Relaxed structures from a DFT study of N2 adsorbed on Si-terminated HfSi(210) (axes b < c < a)

They can include metastable forms and reference structures, such as a clean host or a free molecule. Learned potentials proposed many of the starting structures, and made any amorphous part.

A slab (Hf24N2Si24), relaxed in rev-vdW-DF2 with the first 20 atoms held:
50
Lattice="11.48 0 0 -4.7718 9.3161 0 0 0 22.5" pbc="T T F"
Si 0.788 1.233 6
Si 4.815 4.577 6
Si -1.598 5.891 6
Si 2.429 9.235 6
Hf 9.566 1.217 6.156
Hf 3.223 2.393 6.156
Hf 7.18 5.875 6.156
Hf 0.837 7.051 6.156
Hf 6.514 2.595 6.669
Hf 0.172 3.771 6.669
Hf 4.129 7.253 6.669
Hf -2.214 8.428 6.669
Si 4.923 0.411 6.825
Si 8.95 3.754 6.825
Si 2.537 5.069 6.825
Si 6.564 8.412 6.825
Si 2.329 3.303 8.543
Si 7.395 4.618 8.543
Si -0.057 7.961 8.543
Si 5.009 9.276 8.543
Hf 0.736 1.11 8.76
Hf 4.686 4.615 8.758
Hf -1.649 5.768 8.762
Hf 2.299 9.274 8.752
Hf 4.034 1.342 9.24
Hf 1.64 5.999 9.237
Hf 9.174 2.485 9.255
Hf 6.792 7.144 9.252
Si 6.447 2.534 9.371
Si 0.077 3.76 9.351
Si 4.062 7.191 9.358
Si -2.309 8.419 9.351
Hf 2.239 3.338 11.18
Hf 7.364 4.536 11.192
Hf -0.151 7.993 11.18
Hf 4.98 9.191 11.188
Si 2.559 7.986 11.347
Si -0.149 2.081 11.353
Si 4.947 3.323 11.356
Si -2.538 6.736 11.36
Hf 1.587 0.087 11.629
Hf -0.793 4.751 11.627
Hf 4.354 5.904 11.626
Hf 6.752 1.239 11.698
Si 3.967 1.198 12.04
Si 9.051 2.567 12.052
Si 1.609 5.855 12.055
Si 6.648 7.206 12.064
N 6.745 0.91 13.944
N 6.741 0.781 15.051

A slab (Hf24N2Si24), relaxed in rev-vdW-DF2 with the first 20 atoms held:
50
Lattice="11.48 0 0 -4.7718 9.3161 0 0 0 22.5" pbc="T T F"
Si 0.788 1.233 6
Si 4.815 4.577 6
Si -1.598 5.891 6
Si 2.429 9.235 6
Hf 9.566 1.217 6.156
Hf 3.223 2.393 6.156
Hf 7.18 5.875 6.156
Hf 0.837 7.051 6.156
Hf 6.514 2.595 6.669
Hf 0.172 3.771 6.669
Hf 4.129 7.253 6.669
Hf -2.214 8.428 6.669
Si 4.923 0.411 6.825
Si 8.95 3.754 6.825
Si 2.537 5.069 6.825
Si 6.564 8.412 6.825
Si 2.329 3.303 8.543
Si 7.395 4.618 8.543
Si -0.057 7.961 8.543
Si 5.009 9.276 8.543
Hf 0.737 1.11 8.762
Hf 4.685 4.616 8.753
Hf -1.65 5.768 8.76
Hf 2.3 9.273 8.758
Hf 4.026 1.341 9.237
Hf 1.648 6 9.24
Hf 9.177 2.486 9.252
Hf 6.788 7.143 9.255
Si 6.448 2.532 9.358
Si 0.077 3.76 9.351
Si 4.061 7.192 9.371
Si -2.309 8.418 9.351
Hf 2.236 3.334 11.18
Hf 7.366 4.533 11.188
Hf -0.147 7.996 11.18
Hf 4.979 9.194 11.192
Si 4.945 3.327 11.345
Si -0.152 2.078 11.36
Si -2.535 6.739 11.353
Si 2.562 7.98 11.356
Hf 1.593 0.093 11.627
Hf 6.74 1.245 11.626
Hf -0.799 4.745 11.629
Hf 4.366 5.896 11.699
Si 1.581 5.856 12.041
Si 3.995 1.197 12.055
Si 9.033 2.547 12.064
Si 6.665 7.224 12.052
N 4.363 5.54 13.942
N 4.364 5.396 15.047

A slab (Hf24N2Si24), relaxed in rev-vdW-DF2 with the first 20 atoms held:
50
Lattice="11.48 0 0 -4.7718 9.3161 0 0 0 22.5" pbc="T T F"
Si 0.788 1.233 6
Si 4.815 4.577 6
Si -1.598 5.891 6
Si 2.429 9.235 6
Hf 9.566 1.217 6.156
Hf 3.223 2.393 6.156
Hf 7.18 5.875 6.156
Hf 0.837 7.051 6.156
Hf 6.514 2.595 6.669
Hf 0.172 3.771 6.669
Hf 4.129 7.253 6.669
Hf -2.214 8.428 6.669
Si 4.923 0.411 6.825
Si 8.95 3.754 6.825
Si 2.537 5.069 6.825
Si 6.564 8.412 6.825
Si 2.329 3.303 8.543
Si 7.395 4.618 8.543
Si -0.057 7.961 8.543
Si 5.009 9.276 8.543
Hf 0.731 1.117 8.761
Hf 4.69 4.615 8.751
Hf -1.644 5.763 8.75
Hf 2.3 9.273 8.751
Hf 4.038 1.348 9.243
Hf 9.187 2.481 9.222
Hf 1.639 5.997 9.236
Hf 6.789 7.149 9.228
Si 4.065 7.176 9.347
Si -2.312 8.446 9.328
Si 6.46 2.529 9.365
Si 0.085 3.774 9.398
Hf 2.26 3.352 11.187
Si -2.552 6.828 11.163
Hf -0.131 8.011 11.181
Hf 5.016 9.157 11.166
Hf 7.458 4.528 11.322
Si -0.119 2.097 11.375
Si 4.976 3.329 11.361
Si 2.58 7.974 11.357
Hf 1.591 0.1 11.625
Hf 6.723 1.226 11.625
Hf 4.366 5.906 11.623
Hf -0.866 4.776 11.771
Si 9.062 2.359 11.944
Si 6.679 7.216 12.049
Si 3.986 1.204 12.06
Si 1.606 5.864 12.056
N 8.668 4.816 13.125
N -1.896 5.031 13.838

A slab (Hf24N2Si24), relaxed in rev-vdW-DF2 with the first 20 atoms held:
50
Lattice="11.48 0 0 -4.7718 9.3161 0 0 0 22.5" pbc="T T F"
Si 0.788 1.233 6
Si 4.815 4.577 6
Si -1.598 5.891 6
Si 2.429 9.235 6
Hf 9.566 1.217 6.156
Hf 3.223 2.393 6.156
Hf 7.18 5.875 6.156
Hf 0.837 7.051 6.156
Hf 6.514 2.595 6.669
Hf 0.172 3.771 6.669
Hf 4.129 7.253 6.669
Hf -2.214 8.428 6.669
Si 4.923 0.411 6.825
Si 8.95 3.754 6.825
Si 2.537 5.069 6.825
Si 6.564 8.412 6.825
Si 2.329 3.303 8.543
Si 7.395 4.618 8.543
Si -0.057 7.961 8.543
Si 5.009 9.276 8.543
Hf 0.733 1.103 8.769
Hf 4.684 4.617 8.753
Hf -1.646 5.764 8.754
Hf 2.3 9.275 8.752
Hf 4.026 1.335 9.243
Hf 9.179 2.486 9.245
Hf 1.645 5.994 9.238
Hf 6.793 7.141 9.246
Si 0.077 3.756 9.349
Si 6.448 2.528 9.351
Si 4.068 7.191 9.364
Si -2.308 8.415 9.352
Hf 2.232 3.333 11.183
Hf 7.359 4.533 11.175
Hf -0.151 7.992 11.182
Si 4.94 3.313 11.346
Si -2.529 6.728 11.337
Si 2.545 7.97 11.326
Hf 4.973 9.171 11.292
Si -0.156 2.079 11.369
Hf 1.588 0.078 11.632
Hf 6.73 1.245 11.616
Hf -0.792 4.744 11.626
Hf 4.354 5.89 11.621
Si 9.021 2.586 12.023
Si 6.679 7.155 12.042
Si 3.986 1.184 12.062
Si 1.606 5.851 12.061
N 4.779 9.119 13.558
N 4.668 9.088 14.67

A slab (Hf24N2Si24), relaxed in rev-vdW-DF2 with the first 20 atoms held:
50
Lattice="11.48 0 0 -4.7718 9.3161 0 0 0 22.5" pbc="T T F"
Si 0.788 1.233 6
Si 4.815 4.577 6
Si -1.598 5.891 6
Si 2.429 9.235 6
Hf 9.566 1.217 6.156
Hf 3.223 2.393 6.156
Hf 7.18 5.875 6.156
Hf 0.837 7.051 6.156
Hf 6.514 2.595 6.669
Hf 0.172 3.771 6.669
Hf 4.129 7.253 6.669
Hf -2.214 8.428 6.669
Si 4.923 0.411 6.825
Si 8.95 3.754 6.825
Si 2.537 5.069 6.825
Si 6.564 8.412 6.825
Si 2.329 3.303 8.543
Si 7.395 4.618 8.543
Si -0.057 7.961 8.543
Si 5.009 9.276 8.543
Hf 0.734 1.116 8.751
Hf 4.692 4.649 8.75
Hf -1.647 5.769 8.758
Hf 2.307 9.249 8.756
Hf 4.003 1.299 9.182
Hf 1.645 6.012 9.244
Hf 6.782 7.141 9.247
Si 6.455 2.491 9.346
Hf 9.183 2.48 9.255
Si 0.073 3.767 9.334
Si -2.324 8.404 9.342
Si 4.07 7.19 9.425
Si 4.769 3.228 11.003
Hf 2.196 3.345 11.181
Hf -0.119 8.029 11.18
Hf 4.992 9.23 11.196
Si -0.118 2.087 11.33
Hf 7.347 4.544 11.255
Si -2.509 6.758 11.339
Si 2.585 8.03 11.407
Hf 1.598 0.109 11.604
Hf -0.751 4.774 11.627
Hf 6.727 1.435 11.752
Hf 4.485 5.781 11.781
Si 3.947 1.21 12.043
Si 6.696 7.316 12.006
Si 9.171 2.566 12.07
Si 1.648 5.888 12.075
N 6.257 3.215 12.742
N 5.663 4.363 12.8
